Relaxed structures: amorphous SiO2/HfO2 with an oxide layer of 50% Ti and 50% Y

Each slab has the added oxide between SiO2 below and HfO2 above. Learned potentials melted, quenched and relaxed it. DFT then relaxed only its middle, for up to 12 steps.

A slab (Hf24O110Si24Ti4Y4), relaxed in r2SCAN:
166
Lattice="10.5 0 0 0 10.5 0 0 0 29" pbc="T T F"
O 3.78 10.468 5.109
O 1.109 0.936 5.188
O 9.047 0.356 5.398
O 6.567 9.819 5.368
O 8.426 7.992 5.526
Si 2.573 0.771 5.868
Si 8.095 9.594 5.9
Si 10.237 1.318 6.023
O 10.096 2.97 6.033
O 6.473 6.124 6.025
Si 5.128 10.182 6.033
O 3.135 2.263 6.207
O 8.878 5.301 6.272
Si 7.968 6.648 6.382
O 5.051 3.951 6.552
O 5.435 1.147 6.715
O 4.681 8.892 6.918
Si 4.541 2.48 7.003
Si 9.962 4.317 6.995
Si 5.628 5.337 7.175
O 0.673 5.413 7.275
O 2.347 10.496 7.304
O 8.275 9.634 7.513
O 10.433 0.871 7.577
O 2.32 7.533 7.693
O 4.578 6.407 7.783
Si 3.906 7.888 7.932
O 7.896 7.128 7.951
Si 0.96 6.769 8.168
O 10.276 7.886 8.156
Si 1.273 0.52 8.408
O 9.624 3.639 8.442
O 6.603 4.826 8.374
Si 8.754 8.41 8.464
O 4.354 2.448 8.61
O 1.833 2.044 8.903
O 3.15 4.705 9.183
Si 3.036 3.081 9.41
O 3.811 7.678 9.588
O 1.407 6.431 9.728
O 0.958 10.134 9.705
Si 9.277 2.876 9.808
Si 6.924 4.564 9.949
O 9.467 1.278 10.003
Si 3.023 6.21 9.967
O 8.391 8.767 9.957
O 7.722 3.165 10.089
O 7.907 5.654 10.681
Si 0.021 0.359 10.851
O 10.339 3.526 10.862
O 5.577 4.476 10.86
O 2.688 3.074 11.043
O 3.577 5.982 11.487
Si 8.373 9.085 11.546
Si 1.147 2.921 11.631
O 0.924 1.32 11.758
O 9.79 9.834 11.819
O 7.1 9.987 11.905
Si 5.018 5.45 12.059
Si 7.762 6.265 12.201
O 6.155 6.58 12.31
O 8.498 7.683 12.34
O 7.617 1.778 13.133
O 1.023 3.598 13.058
Si 6.781 0.415 13.257
O 5.139 0.666 13.356
O 8.374 5.271 13.36
O 4.845 4.748 13.497
Y 9.252 2.924 13.759
O 3.426 9.131 13.792
Y 3.053 3.506 14.01
O 2.44 5.867 14.217
Si 3.968 0.09 14.359
O 2.863 1.298 14.457
O 7.171 9.995 14.503
Ti 2.927 7.541 14.643
O 10.497 1.471 14.652
O 6.676 6.587 15.247
Ti 8.182 5.509 15.324
O 1.256 7.863 15.405
O 6.845 4.095 15.472
Ti 5.412 5.066 15.525
O 1.634 3.401 15.699
O 9.435 4.034 15.693
Ti 1.274 1.579 15.793
Y 0.872 5.418 15.804
Y 6.348 8.664 15.832
O 4.198 3.737 15.871
O 9.397 6.712 15.939
O 4.2 7.116 15.858
O 4.558 10.239 15.851
O 9.703 9.865 16.042
Si 0.603 9.119 16.226
O 1.729 10.265 16.352
O 0.062 1.785 17.526
O 8.018 1.745 17.619
O 2.713 1.756 17.589
O 2.645 5.348 17.598
O 5.295 5.29 17.574
O 7.983 5.275 17.607
O 7.992 8.704 17.643
O 0.26 8.409 17.702
O 5.187 1.76 17.781
O 0 5.231 17.838
O 5.348 8.664 17.789
Hf 9.119 0.072 17.872
Hf 3.9 3.433 17.892
Hf 9.143 3.486 17.898
O 2.892 8.657 17.878
Hf 3.889 10.498 17.871
Hf 3.921 6.96 18.054
Hf 9.157 6.962 18.058
Hf 1.308 1.734 19.195
Hf 6.551 1.74 19.208
Hf 6.556 5.223 19.218
Hf 1.37 5.225 19.299
Hf 1.453 8.712 19.33
Hf 6.614 8.753 19.305
O 2.431 0.035 19.437
O 7.669 0 19.404
O 2.434 3.478 19.399
O 7.682 3.501 19.376
O 7.684 6.96 19.494
O 10.381 10.466 19.53
O 10.362 3.393 19.624
O 5.136 3.571 19.628
O 2.476 6.924 19.597
O 5.126 10.451 19.648
O 5.154 6.902 19.695
O 10.401 6.991 19.721
O 1.015 1.718 21.347
O 1.018 5.214 21.345
O 1.017 8.715 21.347
O 6.268 1.718 21.353
O 6.267 5.22 21.353
O 6.271 8.715 21.351
O 3.743 1.721 21.549
O 8.988 1.719 21.541
O 3.741 5.222 21.547
O 8.99 5.222 21.54
O 3.74 8.722 21.549
O 8.992 8.719 21.541
Hf 4.857 3.472 21.838
Hf 10.105 3.47 21.827
Hf 4.854 6.973 21.839
Hf 10.107 6.97 21.828
Hf 4.856 10.471 21.84
Hf 10.105 10.471 21.829
Hf 2.269 1.719 22.933
Hf 7.522 1.718 22.935
Hf 2.268 5.218 22.933
Hf 7.524 5.22 22.934
Hf 2.267 8.719 22.934
Hf 7.524 8.716 22.935
O 0.975 3.47 23.301
O 6.229 3.472 23.31
O 0.975 6.97 23.302
O 6.228 6.974 23.309
O 0.976 10.469 23.302
O 6.23 10.469 23.309
O 3.417 3.47 23.361
O 8.669 3.47 23.353
O 3.414 6.97 23.362
O 8.672 6.968 23.358
O 3.416 10.471 23.364
O 8.671 10.469 23.356

A slab (Hf24O110Si24Ti4Y4), relaxed in r2SCAN:
166
Lattice="10.5 0 0 0 10.5 0 0 0 29" pbc="T T F"
O 0.8 4.905 5.197
O 2.121 7.28 5.181
O 0.813 2.128 5.543
O 3.674 9.359 5.486
O 4.831 1.484 5.591
O 10.127 7.461 5.552
O 3.021 3.514 5.658
Si 0.868 6.426 5.765
O 6.137 9.443 5.822
Si 1.425 3.586 5.946
O 0.05 10.174 5.955
Si 4.831 10.38 6.065
Si 3.241 7.932 6.153
Si 4.372 2.923 6.346
O 5.405 4.219 6.331
O 4.287 6.705 6.338
Si 9.913 8.779 6.506
O 6.742 6.724 6.574
Si 0.687 0.964 6.692
O 8.355 8.876 6.736
Si 6.857 8.357 6.818
Si 5.452 5.758 6.944
O 2.126 0.716 7.435
O 1.055 6.288 7.384
O 1.073 3.748 7.521
O 2.691 8.242 7.671
O 4.603 10.493 7.657
O 10.264 1.556 7.916
O 4.023 2.496 7.89
O 0.096 8.623 7.968
Si 3.498 0.993 8.287
Si 1.317 7.613 8.274
O 6.269 8.581 8.304
O 5.309 5.519 8.551
Si 0.381 2.865 8.675
O 9.642 3.675 9.277
Si 5.648 7.274 9.276
O 3.829 0.849 9.848
O 1.266 7.149 9.796
O 1.361 2.383 9.869
O 4.316 7.569 10.168
O 8.741 5.939 10.315
O 6.737 7.385 10.431
Si 9.341 4.482 10.629
O 6.013 2.003 11.053
Si 4.512 1.456 11.189
O 0.34 4.915 11.205
Si 1.177 6.325 11.187
Si 1.814 1.884 11.321
O 1.907 0.255 11.43
O 8.258 3.568 11.435
Si 7.846 6.78 11.379
O 2.75 5.988 11.488
O 3.324 2.579 11.597
Si 3.884 7.196 11.717
Si 6.922 2.882 12.134
O 8.676 7.915 12.184
O 0.672 7.409 12.265
O 4.351 0.33 12.352
O 3.174 8.521 12.37
O 7.324 5.805 12.504
O 0.914 2.295 12.589
Si 2.893 10.092 12.559
O 5.794 3.799 12.842
O 4.807 6.452 12.785
Y 3.623 4.471 13.215
Si 9.856 7.463 13.208
O 7.588 1.929 13.266
O 1.764 5.184 13.841
O 9.704 5.953 13.792
O 2.195 0.006 13.997
Ti 6.394 5.535 14.05
Ti 1.104 1.759 14.341
O 10.007 8.538 14.399
O 2.845 2.672 14.587
Si 0.377 5.119 14.584
O 10.416 3.509 14.706
O 9.945 0.892 14.789
Hf 8.597 2.559 14.813
O 7.463 4.214 14.952
O 4.879 4.979 15.057
O 6.964 6.948 15.095
O 4.701 8.521 15.647
Ti 9.54 9.73 15.678
O 7.717 9.601 15.792
O 0.486 5.814 16.017
Y 2.79 9.372 16.036
Ti 6.394 8.333 16.071
Si 2.978 2.334 16.194
O 1.433 1.791 16.336
Y 5.859 3.336 16.269
O 3.919 1.019 16.437
O 7.762 1.941 16.458
O 0.665 9.751 16.55
O 3.69 3.481 17.068
O 2.352 7.574 17.511
Y 4.107 6.062 17.801
O 6.254 7.474 17.764
O 6.2 4.798 17.905
Hf 0.637 6.319 17.879
O 9.297 7.48 17.882
O 9.223 10.127 17.92
Hf 0.706 0.649 18.115
O 5.851 2.129 18.128
O 2.659 10.043 18.14
O 9.427 4.953 18.155
O 5.956 10.147 18.159
Hf 7.663 0.969 18.348
O 2.197 5.128 18.294
Hf 7.781 6.172 18.427
O 9.815 2.031 18.505
Hf 4.189 0.944 18.62
O 2.171 1.906 18.821
O 4.226 7.588 19.453
Hf 2.472 8.595 19.53
Hf 9.414 8.761 19.526
Hf 5.94 3.545 19.63
Hf 9.391 3.6 19.623
Hf 2.586 3.677 19.627
O 0.705 7.553 19.629
Hf 5.953 8.723 19.584
O 7.668 2.382 19.792
O 4.294 4.89 19.941
O 7.693 7.561 19.887
O 0.642 10.102 19.924
O 4.288 2.379 20.022
O 7.745 10.11 20.048
O 7.68 4.895 20.07
O 4.245 10.049 20.126
O 0.697 4.393 20.151
O 2.468 3.655 21.718
O 5.966 3.656 21.72
O 9.467 3.651 21.722
O 2.468 8.903 21.733
O 5.966 8.904 21.734
O 9.467 8.9 21.732
O 2.468 0.929 21.921
O 5.971 0.929 21.923
O 9.468 0.924 21.926
O 2.467 6.181 21.918
O 5.973 6.181 21.923
O 9.47 6.179 21.919
Hf 0.718 5.066 22.203
Hf 4.219 5.069 22.203
Hf 7.72 5.067 22.207
Hf 0.72 10.315 22.217
Hf 4.218 10.316 22.217
Hf 7.717 10.314 22.219
Hf 2.469 2.405 23.303
Hf 5.969 2.405 23.304
Hf 9.469 2.4 23.305
Hf 2.469 7.648 23.313
Hf 5.97 7.65 23.314
Hf 9.47 7.647 23.313
O 0.719 1.257 23.735
O 4.219 1.258 23.734
O 7.719 1.255 23.739
O 0.721 3.695 23.674
O 4.215 3.697 23.674
O 7.714 3.693 23.676
O 0.718 6.501 23.734
O 4.218 6.502 23.733
O 7.724 6.5 23.737
O 0.719 8.942 23.689
O 4.217 8.942 23.689
O 7.714 8.941 23.69

A slab (Hf24O110Si24Ti4Y4), relaxed in r2SCAN:
166
Lattice="10.5 0 0 0 10.5 0 0 0 29" pbc="T T F"
O 8.537 1.519 5.19
O 7.627 9.33 5.226
O 7.318 6.586 5.292
O 9.685 7.836 5.422
O 0.241 3.421 5.533
O 8.149 4.062 5.465
O 1.026 5.926 5.696
Si 9.214 2.897 5.849
O 5.529 4.662 5.837
Si 7.677 0.293 5.921
Si 8.112 7.9 5.857
Si 7.079 5.138 6.027
O 2.837 4.144 6.084
Si 1.261 4.443 6.334
Si 0.442 7.311 6.275
O 6.146 0.677 6.354
O 1.574 8.473 6.541
Si 4.309 4.074 6.763
O 4.557 2.524 7.075
O 8.451 0.153 7.339
O 9.367 2.627 7.447
O 7.882 7.853 7.478
O 7.405 5.312 7.618
Si 5.653 1.527 7.674
O 10.353 6.924 7.726
O 3.285 7.091 7.839
Si 2.449 8.462 7.924
O 0.984 4.418 7.954
Si 8.473 1.536 8.207
O 4.376 4.827 8.197
O 7.002 2.208 8.277
O 3.362 9.729 8.272
Si 7.291 6.694 8.467
O 5.745 7.101 8.615
O 5.595 0.281 8.718
Si 4.351 6.326 8.773
Si 10.468 7.773 9.189
O 1.486 8.315 9.219
O 9.519 9.065 9.342
Si 4.205 10.485 9.378
O 3.612 1.464 9.53
Si 0.822 4.084 9.529
O 9.147 1.177 9.603
O 1.395 2.617 9.931
O 7.745 6.622 9.985
O 9.866 4.066 10.237
O 1.727 5.176 10.319
O 4.074 6.175 10.369
Si 9.04 10.244 10.359
Si 2.772 2.232 10.645
O 10.168 6.922 10.559
O 4.315 9.773 10.835
O 7.523 10.017 10.831
O 3.595 3.542 11.096
Si 3.11 5.12 11.155
Si 8.713 6.672 11.268
O 10.018 10.37 11.653
O 2.575 1.133 11.84
Si 9.494 3.934 11.834
O 8.594 5.271 12.071
Si 3.378 10.249 12.123
O 8.836 2.547 12.29
O 8.303 7.772 12.4
O 2.389 9.019 12.418
Y 6.495 9.349 12.467
O 3.093 5.429 12.715
O 0.26 4.116 12.871
Hf 9.533 0.907 13.241
O 4.537 10.447 13.247
O 7.811 0.081 13.801
Ti 2.542 8.329 14.103
O 4.032 2.508 14.223
O 4.124 7.33 14.185
Y 9.633 7.953 14.253
Hf 3.463 4.375 14.38
O 10.435 9.938 14.415
Si 0.252 3.732 14.477
O 1.158 7.366 14.541
O 0.152 2.082 14.573
O 6.307 8.698 14.682
Ti 4.085 0.893 15.013
O 1.723 4.064 15.043
O 2.688 9.946 15.01
Si 5.285 7.593 15.273
O 9.719 4.57 15.378
O 6.253 6.273 15.425
O 5.617 0.677 15.831
Hf 7.344 10.173 15.785
Y 0.942 0.332 16.083
O 8.696 8.558 16.096
O 4.068 4.879 16.152
O 8.664 1.115 16.399
O 2.999 1.384 16.634
O 4.579 8.043 16.642
Si 6.604 5.626 16.85
O 7.209 4.166 16.936
Y 9.289 4.718 17.465
O 7.752 6.532 17.668
O 1.951 9.47 17.742
O 10.306 6.733 17.948
O 7.367 9.872 17.877
O 10.02 2.662 18.038
O 5.464 5.974 17.985
O 10.044 10.083 18.024
O 4.892 2.879 18.111
Hf 3.791 4.704 18.062
Hf 8.871 8.245 18.13
Ti 8.907 1.114 18.176
Ti 3.67 1.438 18.336
Hf 3.513 8.353 18.315
O 4.516 10.213 18.314
O 2.344 3.437 18.523
O 2.672 6.363 18.452
O 7.455 1.462 19.298
O 2.184 1.127 19.481
Hf 6.141 10.009 19.514
Hf 0.826 2.82 19.594
Hf 6.257 3.09 19.605
Hf 0.979 6.651 19.563
Hf 0.995 9.922 19.554
O 7.527 4.678 19.7
Hf 6.526 6.415 19.671
O 7.507 8.185 19.699
O 0.108 4.746 19.91
O 4.97 8.201 19.892
O 4.865 4.728 20.048
O 2.203 8.326 19.982
O 10.15 8.27 19.985
O 10.155 1.125 20.072
O 5.008 1.299 20.096
O 0.849 2.974 21.7
O 6.096 2.979 21.679
O 0.847 6.478 21.703
O 6.094 6.483 21.682
O 0.848 9.981 21.701
O 6.094 9.989 21.678
O 3.567 2.981 21.883
O 8.821 2.975 21.887
O 3.565 6.482 21.879
O 8.822 6.479 21.89
O 3.565 9.982 21.881
O 8.821 9.978 21.885
Hf 4.684 1.232 22.162
Hf 9.939 1.227 22.182
Hf 4.683 4.732 22.163
Hf 9.936 4.727 22.184
Hf 4.682 8.233 22.16
Hf 9.937 8.23 22.184
Hf 2.103 2.978 23.282
Hf 7.344 2.977 23.268
Hf 2.103 6.48 23.282
Hf 7.344 6.48 23.269
Hf 2.103 9.98 23.283
Hf 7.345 9.981 23.267
O 6.052 1.236 23.639
O 6.051 4.734 23.636
O 6.052 8.239 23.632
O 0.808 1.231 23.659
O 3.252 1.229 23.699
O 8.494 1.226 23.701
O 0.806 4.729 23.659
O 3.25 4.731 23.697
O 8.49 4.727 23.7
O 0.807 8.231 23.659
O 3.252 8.23 23.698
O 8.492 8.23 23.702

A slab (Hf24O110Si24Ti4Y4), relaxed in r2SCAN:
166
Lattice="10.5 0 0 0 10.5 0 0 0 29" pbc="T T F"
O 0.289 7.352 5.248
O 8.168 8.371 5.246
O 7.539 0.433 5.406
O 5.524 9.154 5.378
O 8.546 5.795 5.455
O 2.95 8.216 5.452
O 7.878 3.098 5.782
Si 9.219 7.242 5.78
Si 7.068 9.426 5.848
O 3.415 0.221 6.108
Si 4.06 9.236 6.107
O 9.895 1.526 6.175
O 10.325 4.081 6.153
Si 1.636 7.568 6.174
Si 8.265 1.59 6.283
O 1.94 2.366 6.301
Si 8.732 4.411 6.274
Si 0.412 2.685 6.718
O 2.099 6.208 6.947
Si 2.875 1.327 7.152
O 9.375 7.399 7.398
O 1.203 8.597 7.364
O 7.112 9.356 7.48
O 4.313 8.902 7.658
O 4.19 2.051 7.798
O 8.316 4.594 7.818
O 7.849 1.303 7.862
O 9.588 9.929 8.111
Si 10.303 8.498 8.161
O 1.874 0.763 8.342
O 0.317 2.795 8.346
O 5.764 4.244 8.347
O 3.12 4.274 8.372
Si 2.657 5.803 8.421
Si 8.041 10.284 8.447
Si 4.426 3.384 8.7
O 3.954 6.67 8.877
Si 7.163 4.925 8.958
Si 4.005 8.257 9.081
Si 0.928 1.635 9.342
O 6.896 6.499 9.397
O 1.594 6.141 9.613
O 10.482 8.14 9.709
O 2.604 8.614 9.819
O 5.258 8.529 10.014
O 7.903 10.47 10.012
O 4.734 2.754 10.191
O 10.323 0.839 10.252
O 7.77 4.346 10.346
Si 1.392 7.615 10.286
O 1.986 2.097 10.479
Si 6.189 7.334 10.643
Si 8.903 0.796 11.041
O 5.912 0.512 11.399
O 8.607 2.287 11.512
O 7.117 8.347 11.543
Si 5.14 1.948 11.556
Si 8.61 3.899 11.646
O 10.21 4.345 11.612
O 5.351 6.353 11.591
Si 2.208 1.426 11.949
O 1.27 7.721 11.883
Si 6.898 9.871 12.113
O 1.901 10.346 12.092
O 8.449 10.425 12.347
O 3.741 1.649 12.361
O 6.003 2.908 12.496
O 2.314 4.804 12.495
Si 0.934 4.036 12.662
O 1.139 2.351 12.805
Si 1.775 8.918 12.882
O 8.041 4.427 13.089
Y 4.104 5.848 13.168
O 3.264 8.303 13.309
O 6.167 9.751 13.569
O 0.803 9.109 14.106
Ti 6.44 3.425 14.232
O 0.325 4.167 14.168
Ti 4.751 8.875 14.289
O 5.153 4.557 14.549
O 5.554 7.328 14.684
Y 9.136 5.414 14.792
O 8.905 7.661 14.758
Ti 0.609 2.179 14.931
O 2.143 1.32 15.004
O 9.718 0.973 15.128
O 5.912 1.913 15.148
Hf 9.909 9.346 15.525
O 7.889 3.612 15.677
Hf 7.165 7.773 15.923
O 4.359 9.569 15.852
Y 3.95 1.273 16.117
O 7.941 9.618 16.129
Y 7.702 1.312 16.37
O 0.626 3.106 16.445
O 7.954 6.069 16.52
O 0.418 8.218 16.8
O 5.741 0.411 17.634
O 6.113 8.019 17.63
O 3.151 2.683 17.682
Hf 7.911 4.322 17.729
O 10.275 10.439 17.654
O 2.797 0.049 17.821
O 9.938 5.12 17.866
O 2.857 5.22 17.924
O 2.837 8.065 17.894
O 6.072 5.333 17.966
O 8.863 2.426 18.099
O 6.373 2.874 18.086
Hf 1.188 4.023 18.083
Ti 1.223 9.151 18.142
Hf 4.527 9.191 18.114
Hf 4.587 4.009 18.436
Hf 9.838 1.081 19.229
O 1.007 2.457 19.318
O 8.188 7.667 19.326
Hf 6.147 1.289 19.397
Hf 2.761 1.351 19.384
Hf 9.758 6.506 19.417
Hf 2.792 6.661 19.392
Hf 6.388 6.775 19.36
O 0.888 7.779 19.418
O 4.599 7.782 19.642
O 7.977 0.373 19.785
O 4.487 2.526 19.818
O 8.033 5.13 19.753
O 1.128 10.441 19.839
O 4.535 10.459 19.831
O 1.097 5.252 19.863
O 4.447 5.284 19.938
O 2.785 1.158 21.508
O 6.281 1.155 21.506
O 9.784 1.153 21.506
O 2.777 6.406 21.502
O 6.284 6.404 21.504
O 9.786 6.403 21.504
O 2.782 3.88 21.697
O 6.284 3.878 21.698
O 9.784 3.875 21.693
O 2.784 9.132 21.699
O 6.283 9.128 21.696
O 9.784 9.127 21.695
Hf 1.032 4.997 21.986
Hf 4.533 4.996 21.985
Hf 8.035 4.995 21.986
Hf 1.034 10.248 21.989
Hf 4.534 10.249 21.99
Hf 8.034 10.246 21.988
Hf 2.783 2.412 23.09
Hf 6.283 2.41 23.089
Hf 9.784 2.411 23.088
Hf 2.782 7.66 23.087
Hf 6.283 7.661 23.086
Hf 9.784 7.66 23.087
O 1.034 1.12 23.462
O 4.534 1.121 23.463
O 8.033 1.119 23.458
O 1.031 3.562 23.515
O 4.533 3.562 23.515
O 8.035 3.561 23.516
O 1.033 6.369 23.46
O 4.529 6.37 23.453
O 8.035 6.369 23.456
O 1.032 8.811 23.516
O 4.534 8.811 23.516
O 8.033 8.81 23.515

A slab (Hf24O110Si24Ti4Y4), relaxed in r2SCAN:
166
Lattice="10.5 0 0 0 10.5 0 0 0 29" pbc="T T F"
O 8.62 4.161 5.234
O 5.714 4.137 5.427
O 0.747 5.16 5.392
O 2.702 7.331 5.52
O 5.277 7.773 5.706
O 7.341 6.293 5.843
O 3.892 2.138 5.854
Si 7.195 4.681 5.905
O 3.81 9.864 6.032
Si 10.064 4.243 6.054
O 3.202 4.806 6.143
Si 2.022 5.938 6.109
Si 4.367 3.67 6.277
Si 3.845 8.242 6.274
O 0.061 2.708 6.403
O 7.486 8.92 6.492
Si 6.628 7.547 6.56
O 9.301 0.423 6.673
Si 3.911 0.792 6.812
Si 8.727 9.537 7.324
O 7.202 4.192 7.443
O 9.757 8.275 7.406
Si 9.943 1.676 7.527
O 9.688 4.899 7.505
O 1.394 6.51 7.492
O 2.667 0.768 7.823
O 5.21 1.019 7.808
O 4.679 3.568 7.866
O 3.847 7.892 7.878
O 6.277 7.185 8.127
Si 0.535 7.675 8.212
Si 8.517 4.153 8.362
O 8.979 2.593 8.479
O 1.433 8.998 8.456
O 0.371 0.977 8.659
Si 5.148 2.332 8.795
O 8.257 10.079 8.774
Si 1.675 0.043 8.86
Si 4.896 7.31 8.985
O 4.11 5.825 9.315
O 6.594 2.397 9.515
O 0.096 7.102 9.681
O 8.289 4.813 9.846
O 4.275 3.033 10.041
O 5.226 7.908 10.428
Si 8.435 10.103 10.38
O 1.987 10.473 10.447
Si 4.107 4.637 10.472
O 9.87 0.139 10.867
O 8.16 8.643 10.924
Si 7.165 2.095 11.008
O 7.297 0.508 11.059
Si 0.246 6.576 11.226
O 1.1 2.212 11.315
O 8.606 2.769 11.29
Si 8.891 4.371 11.341
O 10.418 4.947 11.299
Si 0.79 0.616 11.448
O 2.783 4.341 11.422
O 5.235 5.342 11.44
Si 5.476 6.93 11.747
O 1.625 7.005 11.904
Si 2.339 2.915 12.088
O 6.121 2.559 12.157
O 3.559 1.81 12.25
O 9.613 7.131 12.262
O 6.935 7.023 12.386
Si 8.251 7.992 12.404
O 8.242 4.757 12.802
O 4.434 7.566 12.796
Y 2.438 8.802 12.856
O 1.069 10.496 12.877
Si 5.014 1.748 12.995
O 5.563 0.285 13.398
O 1.848 3.141 13.632
O 8.265 8.855 13.729
O 4.12 5.138 14.078
O 3.21 10.311 14.365
O 4.67 2.404 14.452
Y 1.748 5.219 14.548
Ti 8.106 4.98 14.63
O 2.646 7.396 14.582
Ti 4.342 7 14.659
Hf 2.429 1.591 15.051
Ti 4.98 10.29 15.095
O 5.362 8.503 15.175
O 9.861 5.005 15.258
Ti 4.712 4.024 15.419
O 6.704 4.084 15.496
O 7.358 6.435 15.452
Y 7.837 8.582 15.793
O 0.863 1.156 15.985
O 2.932 3.705 15.989
O 6.497 0.103 16.245
O 4.648 5.966 16.3
O 3.815 0.836 16.45
O 1.698 6.122 16.536
O 9.699 7.677 16.458
Hf 10.248 5.97 17.137
Hf 6.548 5.61 17.334
O 5.014 3.875 17.548
Y 10.476 0.305 17.743
O 8.424 4.755 17.776
Hf 3.142 5.228 17.83
O 1.6 9.268 17.846
O 4.864 9.171 17.945
O 8.397 9.825 17.946
O 7.348 7.325 18.034
O 1.248 4.424 18.086
Hf 3.218 0.012 18.169
Hf 6.467 0.135 18.229
O 1.867 1.315 18.759
O 7.039 1.984 18.751
O 9.906 2.105 18.777
O 5.155 6.118 18.772
O 10.18 7 19.026
O 4.735 1.076 19.081
O 2.853 6.864 19.075
Hf 8.462 3.393 19.296
Hf 8.534 8.314 19.321
Hf 5.137 3.003 19.363
Hf 1.171 3.051 19.434
Hf 1.33 8.132 19.449
Hf 4.754 7.912 19.454
O 3.245 3.929 19.689
O 6.645 9.241 19.893
O 10.211 9.467 19.901
O 6.662 4.226 19.953
O 3.157 9.295 19.965
O 10.115 4.276 20.054
O 1.41 2.959 21.562
O 4.909 2.965 21.559
O 8.417 2.959 21.561
O 1.414 8.208 21.569
O 4.912 8.213 21.567
O 8.421 8.208 21.57
O 1.409 0.236 21.765
O 4.911 0.238 21.759
O 8.414 0.235 21.763
O 1.412 5.487 21.762
O 4.913 5.491 21.755
O 8.414 5.488 21.759
Hf 3.163 4.376 22.043
Hf 6.662 4.378 22.042
Hf 10.163 4.374 22.047
Hf 3.16 9.625 22.052
Hf 6.661 9.626 22.051
Hf 10.163 9.623 22.056
Hf 1.41 1.714 23.149
Hf 4.91 1.714 23.143
Hf 8.411 1.712 23.148
Hf 4.915 6.961 23.149
Hf 1.413 6.96 23.154
Hf 8.416 6.958 23.153
O 3.16 3.009 23.518
O 6.659 3.008 23.514
O 10.161 3.007 23.523
O 3.161 8.257 23.526
O 6.664 8.256 23.523
O 10.166 8.255 23.532
O 3.161 0.568 23.574
O 6.659 0.568 23.572
O 10.159 0.566 23.578
O 3.166 5.814 23.571
O 6.663 5.814 23.57
O 10.162 5.813 23.575
